Relaxed surfaces of Zn2InBO5 (Pbam)

Miller indices refer to the conventional cell with roughly a = 9.6 Å, b = 12.4 Å, c = 3.1 Å. A slab's termination, or an adsorbate's site, needn't be the most stable one. Unless it was free, the lattice is the bulk crystal's, which may come from another functional.

A (201) slab (16 B, 16 In, 80 O and 32 Zn atoms), relaxed in r2SCAN with the first 60 atoms held:
144
Lattice="11.4956 0 0 0 12.4471 0 0 0 24.2652" pbc="T T F"
B 3.102 7.92 10.325
B 8.85 10.75 10.325
In 8.961 1.493 10.399
In 3.213 4.731 10.399
Zn 6.131 8.929 10.428
Zn 0.383 9.742 10.428
Zn 6.176 0 10.458
Zn 0.474 2.705 10.489
Zn 6.222 3.518 10.489
Zn 0.429 6.224 10.458
In 9.14 7.716 10.518
In 3.392 10.955 10.518
B 3.503 1.697 10.592
B 9.251 4.527 10.592
O 4.101 0.512 10.992
O 6.939 1.79 10.968
O 4.099 2.878 10.99
O 9.846 3.346 10.99
O 1.191 4.433 10.968
O 9.849 5.712 10.992
O 7.031 7.248 11.029
O 1.283 11.423 11.029
O 4.251 7.942 11.092
O 9.999 10.729 11.092
Zn 11.038 0 11.786
Zn 5.29 6.224 11.786
O 9.297 1.024 12.543
O 0.581 1.718 12.479
O 6.328 4.505 12.479
O 3.549 5.199 12.543
O 0.731 6.735 12.58
O 9.388 8.014 12.604
O 0.733 9.101 12.581
O 6.481 9.569 12.581
O 3.641 10.657 12.604
O 6.479 11.936 12.58
B 1.329 7.92 12.979
B 7.077 10.75 12.979
Zn 4.403 0 13.113
In 7.188 1.493 13.053
Zn 10.197 2.705 13.144
Zn 4.449 3.518 13.144
In 1.44 4.731 13.053
Zn 10.151 6.224 13.113
Zn 4.358 8.929 13.083
Zn 10.105 9.742 13.083
B 1.73 1.697 13.247
B 7.478 4.527 13.247
In 7.367 7.716 13.173
In 1.619 10.955 13.173
O 2.328 0.512 13.647
O 5.166 1.79 13.623
O 2.326 2.878 13.645
O 8.073 3.346 13.645
O 10.914 4.433 13.623
O 8.076 5.712 13.647
O 5.258 7.248 13.684
O 2.478 7.942 13.747
O 8.226 10.729 13.747
O 11.005 11.423 13.684
O 1.206 1.331 7.071
O 6.954 4.893 7.071
O 1.476 7.879 7.184
O 7.224 10.792 7.184
O 4.382 9.082 7.307
O 10.13 9.588 7.307
O 4.118 1.647 7.405
O 9.866 4.577 7.405
O 4.358 6.717 7.452
O 10.106 11.954 7.452
B 5.037 7.905 7.6
B 10.785 10.766 7.6
Zn 2.339 6.294 7.809
In 11.037 7.73 7.842
Zn 8.164 9.267 7.809
Zn 2.416 9.404 7.809
In 5.289 10.941 7.842
Zn 8.087 12.377 7.809
In 10.846 1.464 7.911
Zn 2.466 2.574 7.897
Zn 8.214 3.65 7.897
In 5.098 4.76 7.911
Zn 7.579 6.392 7.9
Zn 1.832 12.279 7.9
B 5.266 1.677 8.087
B 11.013 4.547 8.087
O 6.322 7.966 8.119
O 0.574 10.704 8.119
O 8.758 1.769 8.207
O 3.01 4.454 8.207
O 5.958 0.483 8.414
O 0.21 5.74 8.414
O 8.992 7.483 8.353
O 3.245 11.187 8.353
O 5.849 2.854 8.543
O 0.101 3.37 8.543
O 2.355 1.757 9.864
O 8.103 4.467 9.864
O 2.485 6.736 9.995
O 11.175 8.042 10.004
O 2.501 9.09 9.954
O 8.248 9.581 9.954
O 5.427 10.628 10.004
O 8.233 11.935 9.995
O 10.957 1.036 10.064
O 5.209 5.188 10.064
Zn 9.419 0.018 14.208
Zn 3.671 6.206 14.208
O 10.106 1.615 15.246
O 4.358 4.608 15.246
O 10.444 9.056 15.285
O 4.696 9.615 15.285
O 7.331 1.212 15.41
O 1.583 5.011 15.41
O 10.418 6.679 15.399
O 7.585 7.954 15.403
O 1.837 10.716 15.403
O 4.67 11.992 15.399
Zn 2.69 9.038 15.587
Zn 8.438 9.632 15.587
Zn 2.477 0.173 15.724
In 5.213 1.647 15.712
Zn 8.138 2.98 15.738
Zn 2.39 3.244 15.738
In 10.961 4.576 15.712
Zn 8.225 6.051 15.724
B 11.037 7.871 15.703
B 5.289 10.799 15.703
In 5.535 7.715 15.821
In 11.283 10.956 15.821
B 11.3 1.6 15.943
B 5.552 4.623 15.943
O 0.478 0.439 16.269
O 0.412 2.788 16.282
O 6.16 3.435 16.282
O 6.226 5.785 16.269
O 3.309 1.756 16.436
O 9.057 4.468 16.436
Zn 1.959 6.547 16.364
O 3.555 7.499 16.418
O 0.72 7.975 16.394
O 6.467 10.696 16.394
O 9.303 11.171 16.418
Zn 7.707 12.124 16.364

A (311) slab (20 B, 20 In, 100 O and 40 Zn atoms), relaxed in r2SCAN:
180
Lattice="12.85 0 0 -2.3793 13.3208 0 0 0 25.3027" pbc="T T F"
O 8.78 7.174 7.17
O 1.934 0.685 7.258
O -1.151 10.36 7.32
B 3.027 1.211 7.618
O 8.065 4.074 7.611
In 8.894 9.207 7.569
Zn 7.128 6.091 7.651
O 5.751 7.468 7.74
O 6.851 0.939 7.811
O 8.731 11.297 7.828
Zn -0.63 12.094 7.812
O 4.119 1.72 7.999
In 6.325 2.913 7.981
O 10.359 4.377 8.044
O 5.445 4.775 8.011
Zn 10.266 6.432 8.198
Zn 4.074 6.686 8.186
B -1.049 9.346 8.214
O 3.732 11.096 8.209
B 9.189 3.655 8.267
Zn 3.114 13.006 8.297
O 1.255 12.069 8.429
O 2.662 8.114 8.495
O 10.678 8.588 8.54
In 1.94 10.046 8.474
Zn 9.31 13.153 8.526
O 12.169 1.764 8.827
O 2.54 5.427 8.761
Zn 8.365 0.467 8.917
In -0.604 3.915 8.857
O 0.129 9.01 8.85
O 5.875 11.72 8.873
O -0.572 6.048 8.991
Zn 1.167 6.942 8.991
B 4.843 10.838 8.983
O 9.146 2.595 9.173
O -1.855 12.524 9.416
O 1.354 3.487 9.53
B 2.484 4.303 9.533
Zn 6.199 8.114 9.51
O 7.944 9.025 9.489
In 7.719 11.118 9.694
O 10.155 0.066 9.829
Zn 0.945 1.428 9.908
O 7.304 6.022 9.892
O 4.914 9.794 9.892
O 6.132 2.943 10.116
In 5.423 5.001 10.155
O 9.61 6.396 10.224
Zn 10.762 2.022 10.4
O 3.52 3.937 10.396
O 4.659 7.038 10.375
B -1.922 11.492 10.37
O 2.952 13.268 10.393
Zn 4.431 2.015 10.476
B 8.449 5.701 10.548
Zn 3.274 8.563 10.498
Zn 9.641 8.598 10.474
O 2.697 0.978 10.627
In 1.03 12.276 10.596
O 1.898 10.253 10.673
O 9.753 10.866 10.687
O 7.575 0.443 10.906
O 11.533 3.942 10.947
Zn 7.805 2.644 11.031
O 1.582 7.399 11.049
O -0.745 11.129 10.975
In 11.591 6.131 11.072
Zn 0.251 9.179 11.099
B 4.08 12.982 11.156
O -1.416 8.214 11.362
O 8.455 4.702 11.512
O 12.499 1.391 11.607
O 7.13 11.176 11.727
In 7.013 13.28 11.937
B 1.627 6.39 11.986
Zn 5.488 10.171 11.973
O 9.442 2.166 12.091
O 4.122 11.986 12.093
Zn 0.172 3.439 12.177
O 0.493 5.636 12.212
O 6.479 8.291 12.227
O 5.388 5.074 12.352
O 8.815 8.542 12.449
B 12.502 0.336 12.51
In 4.749 7.097 12.511
O 3.846 9.139 12.514
O 4.525 2.104 12.588
Zn 3.649 4.107 12.651
Zn 10.074 4.107 12.651
O 2.774 6.111 12.714
Zn 2.46 10.768 12.651
Zn 8.885 10.768 12.651
In 2.55 1.118 12.792
B 7.646 7.878 12.793
O 1.073 12.396 12.789
O 8.954 12.993 12.853
O 1.91 3.14 12.951
O 6.805 2.578 13.09
Zn 7.127 4.775 13.126
O -1.56 13.244 13.076
O 10.706 6.048 13.212
O 0.797 9.549 13.21
B 5.671 1.824 13.317
Zn -0.569 11.365 13.33
In 10.756 8.256 13.366
O 10.639 10.359 13.575
O 7.649 6.823 13.696
O 11.693 3.512 13.791
O 8.714 0 13.94
B 0.839 8.553 14.146
In 8.557 2.083 14.231
Zn 4.669 12.357 14.204
O 5.716 0.815 14.253
Zn -0.506 5.57 14.272
O 5.664 10.406 14.328
O 8.615 4.273 14.356
O -0.277 7.771 14.397
O 8.016 10.669 14.615
O 3.021 11.282 14.63
O 4.601 7.236 14.676
In 3.889 9.259 14.707
B 11.7 2.513 14.754
Zn 2.868 6.199 14.826
Zn 8.128 12.937 14.828
Zn 1.645 12.972 14.805
O 2.64 1.176 14.928
O 3.778 4.277 14.907
Zn 9.387 6.193 14.902
O 1.967 8.267 14.91
B 6.841 10.043 14.933
O 10.538 1.819 15.079
In 1.876 3.213 15.148
O 1.167 5.271 15.187
O -0.006 2.192 15.41
Zn 6.354 6.786 15.395
O 0.006 11.741 15.41
O 9.993 8.148 15.474
In 10.05 10.417 15.608
Zn 1.099 0.101 15.793
B 4.815 3.911 15.77
O 5.944 4.727 15.773
O 9.825 12.51 15.813
O 6.774 9.012 15.887
O 11.003 5.62 16.13
Zn 6.132 1.272 16.311
O 7.87 2.167 16.312
B 0.076 10.697 16.32
In 7.902 4.3 16.445
Zn -1.067 7.747 16.386
O -0.956 9.815 16.429
O 4.758 2.787 16.542
O 7.979 6.45 16.476
O 4.791 12.525 16.453
O 4.636 0.1 16.808
Zn 8.459 8.382 16.777
In 2.979 11.489 16.829
O 7.091 12.947 16.763
O 3.664 9.466 16.874
B 10.96 4.559 17.036
Zn 1.805 8.529 17.006
Zn 3.225 1.528 17.117
Zn 9.883 1.782 17.105
O 1.187 10.439 17.094
B 5.968 12.189 17.088
O 1.853 3.44 17.291
O 9.789 3.838 17.259
In 0.973 5.301 17.322
O 3.18 6.495 17.304
O 0.448 7.276 17.492
Zn 5.549 9.441 17.49
O 9.038 10.238 17.475
O 1.548 0.746 17.563
Zn 0.17 2.124 17.652
O 12.084 4.141 17.692
B 4.272 7.004 17.685
In 8.875 12.328 17.734
O 5.364 7.529 18.045
O 6.07 11.175 17.982
O 11.368 1.04 18.133

A (120) slab (8 B, 8 In, 40 O and 16 Zn atoms), relaxed in r2SCAN with the first 30 atoms held:
72
Lattice="3.1924 0 0 0 22.8138 0 0 0 24.7516" pbc="T T F"
O 1.596 12.126 10.48
O 1.596 14.546 10.616
Zn 0 10.587 10.656
B 1.596 18.75 10.717
B 1.596 1.485 10.954
Zn 1.596 4.616 10.967
B 1.596 7.746 10.98
Zn 0 16.023 10.967
B 1.596 13.296 11.216
O 1.596 17.5 11.318
Zn 0 21.458 11.277
O 1.596 19.919 11.453
O 1.596 0.241 11.552
O 1.596 2.632 11.726
O 0 4.918 12.386
O 1.596 7.703 12.366
O 0 10.367 12.575
O 1.596 13.252 12.597
O 0 15.815 12.968
Zn 0 3.094 13.204
O 0 21.448 13.277
In 1.596 17.121 13.463
In 1.596 5.894 13.58
Zn 0 8.621 13.575
In 1.596 11.348 13.569
Zn 1.596 20.028 13.575
In 1.596 0.122 13.686
Zn 0 14.149 13.945
O 0 18.609 13.873
O 0 1.428 14.182
O 2.066 5.048 6.875
Zn 0.462 5.961 7.051
O 0.046 19.574 7.245
O 0.239 2.179 7.394
O 0.717 7.827 7.425
O 0.407 13.409 7.894
In 1.868 3.415 8.167
In 1.645 20.595 8.172
Zn 0.053 17.948 8.26
Zn 1.169 11.642 8.416
In 1.939 14.605 8.488
Zn 0.141 0.785 8.591
In 2.337 8.369 8.572
O 2.76 10.554 8.603
O 0.157 16.15 8.782
O 0.052 21.687 9.158
O 1.643 18.778 9.347
O 0.326 4.149 9.525
O 1.733 1.483 9.614
O 2.057 6.764 10.192
O 1.225 8.957 10.336
O 0.009 6.911 14.54
O 3.159 12.31 14.562
O 1.712 4.045 14.732
O 1.577 9.569 14.82
O 1.778 16.201 15.389
O 1.618 21.045 15.535
Zn 2.808 2.326 15.938
B 1.292 4.273 16.09
O 0.682 14.177 16.094
B 1.85 9.656 16.19
B 1.019 15.457 16.316
B 2.042 20.122 16.294
Zn 0.373 12.158 16.425
Zn 0.422 7.258 16.453
O 1.213 2.959 16.738
O 0.987 5.391 16.674
O 1.913 10.927 16.783
O 2.02 8.449 16.856
O 2.453 19.206 17.049
Zn 2.385 17.276 17.065
O 0.753 16.231 17.472

A (221) slab (20 B, 20 In, 100 O and 40 Zn atoms), relaxed in r2SCAN with the first 64 atoms held:
180
Lattice="11.4956 0 0 3.5461 13.5322 0 0 0 26.9619" pbc="T T F"
Zn 11.878 5.848 11.254
Zn 7.995 12.59 11.31
O 3.549 0.84 11.417
O 5.872 11.804 11.52
B 8.85 6.816 11.555
In 1.44 0.209 11.703
O 8.252 8.063 11.652
O 11.619 12.235 11.704
In 3.392 6.928 11.813
B 11.024 13.477 11.801
O 0.731 2.238 12.054
O 14.46 13.244 12.11
O 11.07 9.49 12.221
Zn 10.151 1.558 12.344
O 9.999 6.495 12.252
Zn 6.176 8.324 12.344
O 13.849 10.154 12.435
O 12.778 7.158 12.466
O 8.076 0.878 12.634
O 9.388 3.405 12.577
B 1.329 3.171 12.886
In 8.961 9.721 12.874
In 7.367 2.908 12.984
O 12.229 4.414 12.984
O 4.101 8.586 13.035
B 3.503 9.833 13.132
O 6.481 4.844 13.167
O 5.258 2.277 13.27
Zn 4.358 4.059 13.377
Zn 11.97 10.801 13.433
O 6.939 9.771 13.515
O 8.101 12.717 13.528
Zn 3.517 1.037 13.565
O 2.478 2.89 13.601
O 3.641 5.836 13.614
Zn 11.038 7.804 13.565
Zn 10.105 4.806 13.696
Zn 6.222 11.548 13.752
O 5.322 13.33 13.859
B 7.077 5.774 13.997
O 4.099 10.763 13.962
O 6.479 7.021 14.094
O 9.846 11.193 14.145
In 14.709 12.699 14.145
B 9.251 12.436 14.243
In 1.619 5.886 14.255
O 10.453 1.196 14.496
O 12.687 12.202 14.552
O 8.226 5.453 14.694
O 9.297 8.449 14.663
Zn 8.378 0.517 14.785
Zn 4.403 7.283 14.785
O 11.005 6.117 14.908
O 12.076 9.112 14.877
O 7.615 2.363 15.019
O 9.849 13.369 15.075
B 11.052 2.13 15.328
In 7.188 8.679 15.316
In 5.594 1.866 15.426
O 10.456 3.372 15.425
O 2.328 7.544 15.477
O 4.708 3.803 15.609
B 13.225 8.791 15.574
O 3.484 1.235 15.712
Zn 2.163 4.077 7.538
O 4.039 4.135 7.457
O 12.746 5.827 7.517
O 7.515 11.049 7.513
O 2.994 11.371 7.601
O 11.978 3.167 7.742
O 6.111 13.013 7.762
Zn 9.204 10.526 7.924
B 4.752 5.118 8.025
In 10.913 4.966 8.06
O 4.249 6.434 8.076
In 12.596 11.883 8.061
B 7.199 12.238 8.099
O 10.038 6.946 8.327
O 8.795 4.455 8.408
O 10.583 11.89 8.391
Zn 4.288 12.695 8.474
Zn 8.083 6.238 8.616
O 7.951 1.382 8.739
O 5.993 4.927 8.666
Zn 2.299 6.736 8.727
O 7.228 7.951 8.693
Zn 6.785 3.111 8.782
Zn 6.299 0.207 9.025
O 10.098 9.214 9.042
Zn 3.064 9.969 9.006
O 5.214 1.846 9.088
B 10.669 7.895 9.053
O 7.987 12.778 9.128
In 3.21 1.197 9.177
In 5.281 7.763 9.266
O 13.228 13.357 9.321
B 9.131 1.098 9.386
O 1.162 0.721 9.64
Zn 11.943 2.635 9.673
O 2.528 3.209 9.749
O 11.767 7.668 9.843
O 3.142 8.228 9.79
O 12.791 10.566 9.844
Zn 7.852 9.224 9.977
O 4.19 11.237 9.996
O 9.83 1.975 10.181
O 11.147 4.496 10.153
In 10.728 10.773 10.427
In 9.133 3.962 10.499
B 3.124 4.196 10.479
O 2.546 5.478 10.494
O 5.866 9.604 10.542
B 5.321 10.868 10.686
O 8.21 5.893 10.775
O 7.006 3.316 10.869
Zn 6.121 5.086 10.955
O 8.699 10.748 10.996
Zn 13.624 11.977 11.003
O 6.319 0.172 11.115
Zn 5.191 2.105 11.134
O 4.275 3.996 11.22
O 5.405 6.888 11.18
Zn 12.74 8.817 11.185
Zn 2.614 3.056 15.808
Zn 9.418 6.723 15.932
Zn 10.226 9.7 15.915
Zn 1.856 0.027 15.997
O 0.7 1.847 16.015
O 5.195 8.765 15.983
Zn 4.377 10.481 15.985
O 6.261 11.627 15.957
Zn 8.423 3.711 16.089
O 1.88 4.819 16.068
O 3.551 12.218 16.347
B 5.323 4.763 16.387
O 4.899 6.063 16.399
O 13.827 9.742 16.378
O 8.001 10.138 16.652
B 7.41 11.419 16.705
In 12.902 11.656 16.668
In 11.425 4.753 16.781
O 8.637 0.092 16.914
O 10.826 11.16 17.02
O 6.455 4.368 17.09
Zn 9.968 12.914 17.067
O 9.282 5.088 17.266
O 10.204 8.009 17.282
O 8.007 12.4 17.442
O 5.899 1.235 17.484
O 7.346 7.484 17.638
B 9.269 1.003 17.743
Zn 2.527 6.082 17.738
O 12.024 6.474 17.811
In 5.246 7.667 17.804
O 8.655 2.236 17.852
O 2.666 2.832 17.914
In 3.827 0.945 17.972
B 11.374 7.66 17.966
O 1.816 0.278 18.075
Zn 0.801 1.975 18.116
Zn 7.545 5.652 18.178
Zn 3.712 12.755 18.329
O 10.442 0.736 18.402
Zn 8.319 9.041 18.419
O 3.374 7.761 18.493
Zn 13.793 9.273 18.513
Zn 6.396 2.924 18.59
O 11.439 3.614 18.62
B 3.611 3.556 18.674
O 3.664 4.884 18.712
O 11.949 8.571 18.807
O 13.044 11.06 18.764
In 9.502 3.705 19.049
O 6.039 9.427 19.048
In 11.052 10.443 19.045
O 4.555 2.682 19.239
B 5.243 10.384 19.265
O 4.379 11.278 19.413
O 7.634 4.25 19.554
O 9.234 10.035 19.676

A (041) slab (20 B, 20 In, 100 O and 40 Zn atoms), relaxed in r2SCAN:
180
Lattice="9.5595 0 0 0 17.8323 0 0 0 27.8006" pbc="T T F"
In 2.372 4.471 7.687
In 2.354 13.518 7.84
O 3.029 15.373 7.791
O 1.092 2.812 8.019
O 0.848 5.791 8.078
O 3.737 12.023 8.06
O 3.897 3.383 8.43
O 1.015 12.254 8.593
Zn 9.392 1.387 8.744
O 6.27 1.028 8.825
O 8.019 2.607 8.929
O 7.98 9.953 8.861
B 1.665 6.496 9.013
B 2.547 15.833 9.019
O 2.973 6.05 9.067
Zn 9.415 4.122 9.157
B 6.735 2.174 9.334
In 2.527 10.816 9.382
Zn 4.968 12.698 9.377
In 2.593 2.057 9.472
O 1.323 15.429 9.478
B 7.447 10.906 9.631
Zn 9.224 8.846 9.692
Zn 5.113 17.693 9.724
O 1.145 7.471 9.803
O 6.087 11.144 9.76
O 3.417 16.603 9.771
Zn 4.554 4.54 9.856
O 1.023 0.627 9.997
Zn 0.141 13.12 10.037
O 3.817 9.196 10.195
O 6.097 2.973 10.289
O 8.656 5.228 10.399
O 5.662 14.084 10.384
O 8.251 11.739 10.471
O 1.039 10.012 10.643
O 1.394 3.301 10.679
O 3.862 1.101 10.783
Zn 5.007 7.536 10.785
O 3.428 12.061 10.835
Zn 9.484 16.104 10.815
O 5.613 5.701 10.913
O 6.344 16.785 10.948
O 8.015 7.929 10.983
O 8.718 14.372 11.115
Zn 4.929 10.51 11.343
In 7.241 4.335 11.548
In 2.28 8.515 11.515
Zn 0.129 1.616 11.604
O 3.476 4.019 11.558
B 2.094 4.091 11.576
Zn 9.306 6.524 11.628
In 7.044 13.117 11.616
In 2.569 17.418 11.564
O 8.473 17.672 11.631
O 1.364 12.866 11.721
B 2.736 12.895 11.69
Zn 5.118 15.351 11.705
B 7.081 17.632 11.717
Zn 4.785 2.313 11.943
B 7.404 8.757 11.853
O 6.016 8.81 11.95
Zn 0.082 11.061 12.03
O 1.396 4.887 12.427
O 3.703 7.112 12.376
O 8.638 2.912 12.514
O 3.456 13.754 12.494
O 1.16 16.084 12.467
O 6.416 0.629 12.617
O 5.712 11.777 12.641
O 8.149 9.585 12.677
Zn 4.77 5.318 12.788
O 0.879 7.622 12.82
O 1.57 0.986 12.872
Zn 0.007 13.991 12.93
O 3.987 16.52 12.886
O 3.3 9.808 12.978
O 5.869 3.436 13.106
O 8.038 5.644 13.155
O 8.538 12.27 13.246
O 6.351 14.541 13.203
Zn 4.736 8.366 13.681
O 3.667 1.719 13.76
B 2.289 1.793 13.765
Zn 9.528 4.218 13.84
In 2.243 6.29 13.809
O 1.194 10.598 13.792
B 2.577 10.64 13.802
Zn 0.137 17.163 13.805
In 7.376 2.006 13.941
In 2.597 15.143 13.86
B 7.357 6.508 13.998
O 5.973 6.55 14.008
In 7.023 10.858 13.991
Zn 4.748 12.931 13.96
B 7.068 15.355 14.036
O 8.447 15.43 14.04
Zn 4.917 17.818 13.996
Zn 9.516 8.782 14.12
O 1.572 2.608 14.598
O 3.759 4.879 14.554
O 3.259 11.505 14.646
O 1.089 13.712 14.694
O 8.079 7.34 14.823
O 8.767 0.628 14.915
Zn 4.786 3.157 14.87
O 6.349 16.163 14.929
O 5.659 9.527 14.98
Zn 9.55 11.83 15.012
O 3.369 7.564 15.123
O 0.932 5.372 15.159
O 1.636 16.52 15.184
O 5.939 1.065 15.334
O 8.235 3.394 15.306
O 3.858 14.237 15.286
O 8.482 10.036 15.424
O 6.176 12.262 15.373
Zn 4.862 6.087 15.77
O 1.236 8.339 15.85
B 2.625 8.391 15.948
Zn 0.005 14.836 15.857
Zn 0.338 1.798 16.095
O 6.144 4.283 16.08
B 7.515 4.253 16.11
B 2.301 17.349 16.083
In 2.264 4.032 16.184
Zn 4.526 10.624 16.173
B 6.874 13.058 16.224
O 8.255 13.13 16.242
Zn 4.908 15.533 16.197
O 3.693 17.309 16.17
In 7.349 17.563 16.236
In 7.06 8.634 16.286
In 2.461 12.814 16.253
Zn 0.15 6.638 16.458
O 3.938 2.776 16.685
O 3.235 9.219 16.818
O 1.564 0.364 16.853
O 0.833 11.447 16.888
Zn 4.704 1.045 16.986
O 8.208 5.088 16.966
Zn 0.227 9.613 17.016
O 8.642 16.047 17.018
O 6.173 13.847 17.121
O 5.819 7.137 17.157
O 3.471 5.41 17.33
O 0.882 3.065 17.417
O 3.876 11.92 17.401
O 1.318 14.176 17.511
O 8.596 7.953 17.606
Zn 4.921 4.029 17.764
O 5.803 16.521 17.804
Zn 9.333 12.609 17.945
O 8.196 0.545 18.03
O 1.308 6.005 18.041
O 5.925 9.678 17.997
Zn 4.444 8.302 18.109
Zn 0.333 17.287 18.077
B 2.667 6.243 18.17
O 6.103 1.72 18.323
In 7.372 15.092 18.329
Zn 0.189 4.45 18.424
In 7.307 6.333 18.419
B 1.955 14.974 18.466
Zn 4.636 13.027 18.643
O 7.752 11.098 18.734
B 7.327 1.315 18.781
B 6.445 10.653 18.787
O 3.2 7.196 18.94
O 3.239 14.541 18.871
O 1.49 16.12 18.976
Zn 4.612 15.761 19.057
O 5.795 4.895 19.207
O 8.677 13.765 19.371
O 8.517 5.126 19.741
O 5.628 11.357 19.722
O 5.872 14.336 19.782
O 7.808 1.775 20.009
In 7.134 3.63 19.961
In 7.152 12.678 20.114

A (211) slab (16 B, 16 In, 80 O and 32 Zn atoms), relaxed in r2SCAN with the first 58 atoms held:
144
Lattice="11.4956 0 0 1.7731 12.7271 0 0 0 25.4137" pbc="T T F"
Zn 2.247 1.532 10.705
O 7.647 12.009 10.739
Zn 7.995 2.327 10.874
O 8.712 0.537 10.982
In 4.986 3.532 11.039
O 4.277 5.591 10.994
O 5.872 1.596 11.231
B 11.024 3.292 11.186
O 11.619 2.054 11.328
O 1.439 6.836 11.284
Zn 2.202 4.979 11.409
Zn 3.088 11.343 11.409
O 2.964 3.122 11.533
O 4.28 7.905 11.489
B 4.875 6.667 11.632
O 10.027 8.362 11.587
O 11.622 4.368 11.824
In 10.913 6.426 11.778
O 7.187 9.421 11.835
Zn 7.904 7.631 11.943
Zn 2.156 8.426 12.113
O 10.025 10.677 12.078
O 8.804 5.862 12.18
B 10.623 9.434 12.222
O 2.354 0.152 12.445
O 6.025 6.528 12.387
O 12.843 12.187 12.363
In 5.165 9.594 12.454
Zn 7.063 4.702 12.707
Zn 7.95 11.066 12.707
O 8.101 2.877 13.027
O 11.772 9.253 12.968
In 10.734 12.538 12.96
O 3.056 9.945 13.051
O 5.322 3.543 13.233
B 5.276 12.697 13.192
Zn 0.474 0.978 13.301
O 5.874 11.455 13.335
Zn 6.222 1.773 13.471
In 3.213 2.978 13.635
O 2.504 5.037 13.59
O 8.712 12.711 13.579
O 4.099 1.042 13.827
B 9.251 2.738 13.782
O 9.846 1.5 13.925
O 11.162 6.283 13.88
Zn 11.924 4.425 14.005
Zn 12.811 10.789 14.005
O 1.191 2.568 14.13
O 2.506 7.351 14.085
B 3.102 6.113 14.228
O 8.254 7.809 14.183
O 9.849 3.814 14.42
In 9.14 5.873 14.375
O 5.414 8.867 14.431
Zn 6.131 7.078 14.539
Zn 11.878 7.873 14.709
O 8.252 10.123 14.675
O 2.852 0.372 7.413
O 5.974 1.843 7.49
In 1.045 1.217 7.821
O 11.844 3.369 7.835
O 9.154 12.617 7.904
B 7.072 1.234 8.029
Zn 10.974 12.396 7.986
O 8.688 4.562 8.065
O 10.514 1.035 8.185
Zn 4.146 1.902 8.167
Zn 9.887 3.098 8.346
In 6.765 3.957 8.437
O 6.09 6.065 8.488
B 1.425 3.701 8.638
O 3.13 7.297 8.603
O 7.922 2.056 8.761
O 2.251 2.6 8.898
O 4.7 3.772 8.87
Zn 4.135 5.68 8.856
O 6.019 8.393 8.894
B 6.681 7.172 9.018
O 11.854 8.923 8.952
Zn 4.739 12.005 9.001
O 1.743 4.898 9.192
In 1.167 6.962 9.163
O 8.977 10.022 9.216
O 11.854 11.256 9.373
Zn 9.849 8.361 9.468
Zn 4.068 8.69 9.494
B 12.464 9.992 9.546
O 10.601 6.549 9.612
O 1.255 0.028 9.822
Zn 8.908 5.405 9.823
O 7.858 7.16 9.752
In 7.033 9.978 9.808
O 4.129 0.693 9.9
Zn 9.571 11.615 10.136
O 4.883 10.459 10.156
O 2.1 9.858 10.324
In 10.719 0.386 10.358
O 9.901 3.426 10.416
B 5.288 0.519 10.625
O 7.03 4.05 10.692
O 7.081 5.335 14.759
B 8.809 8.89 14.812
O 4.232 5.927 14.997
In 3.445 9.038 15.115
O 2.239 12.293 15.05
Zn 5.511 4.2 15.201
O 10.936 11.672 15.256
O 9.972 8.656 15.547
O 6.184 2.381 15.634
O 1.319 9.382 15.585
In 8.76 12.062 15.595
O 4.079 10.901 15.841
B 3.419 12.092 15.767
Zn 9.893 0.673 15.942
O 3.378 2.798 15.945
Zn 6.114 10.397 15.88
Zn 4.176 0.983 15.963
In 1.239 2.267 16.209
O 0.704 4.368 16.206
O 6.888 12.157 16.308
O 2.216 0.446 16.413
B 7.349 2.278 16.378
Zn 11.06 10.113 16.378
O 7.957 1.039 16.452
Zn 9.979 3.727 16.541
O 9.462 5.636 16.518
O 6.301 7.273 16.634
O 12.084 6.686 16.708
O 10.819 2.026 16.869
B 1.216 5.461 16.869
O 7.97 3.361 16.967
Zn 4.47 6.634 17.023
In 7.415 5.442 17.081
O 3.485 8.226 17.147
O 7.142 9.446 17.21
Zn 3.639 4.104 17.26
O 5.344 4.893 17.339
Zn 9.968 7.48 17.298
B 7.19 8.136 17.334
In 1.545 8.328 17.567
O 2.335 5.396 17.662
O 8.135 7.368 18.035
O 11.19 9.012 17.983
